Relaxed structures from a DFT study of gaseous TiCl(OMe); name: chloro(methoxo)titanium

They can include metastable forms and fragments. An ion may have rearranged or come apart. Learned potentials proposed many of the starting structures.

The neutral form of TiCl(OMe) (1 C, 1 Cl, 3 H, 1 O and 1 Ti atoms, triplet), relaxed in ωB97X-D3(BJ):
7
pbc="F F F"
Ti 0.824 -1.317 -1.14
Cl 1.852 -3.043 -2.2
C -0.557 0.907 0.7
O 0.038 -0.041 -0.141
H -0.687 0.496 1.706
H 0.069 1.802 0.765
H -1.539 1.195 0.31

The cation of TiCl(OMe) (1 C, 1 Cl, 3 H, 1 O and 1 Ti atoms, charge +1, doublet), relaxed in ωB97X-D3(BJ):
7
pbc="F F F"
Ti 0.23 -1.242 -1.571
Cl 2.074 -2.368 -1.69
C -0.469 0.773 0.719
O -0.294 -0.113 -0.4
H -1.378 0.477 1.242
H 0.399 0.685 1.37
H -0.561 1.787 0.331

The anion of TiCl(OMe) (1 C, 1 Cl, 3 H, 1 O and 1 Ti atoms, charge -1, doublet), relaxed in ωB97X-D3(BJ):
7
pbc="F F F"
Ti 0.357 -1.623 -0.986
Cl 0.788 -3.602 -2.128
C -0.235 1.075 0.641
O 0.018 -0.08 -0.068
H -0.649 0.85 1.637
H 0.683 1.664 0.788
H -0.961 1.715 0.116
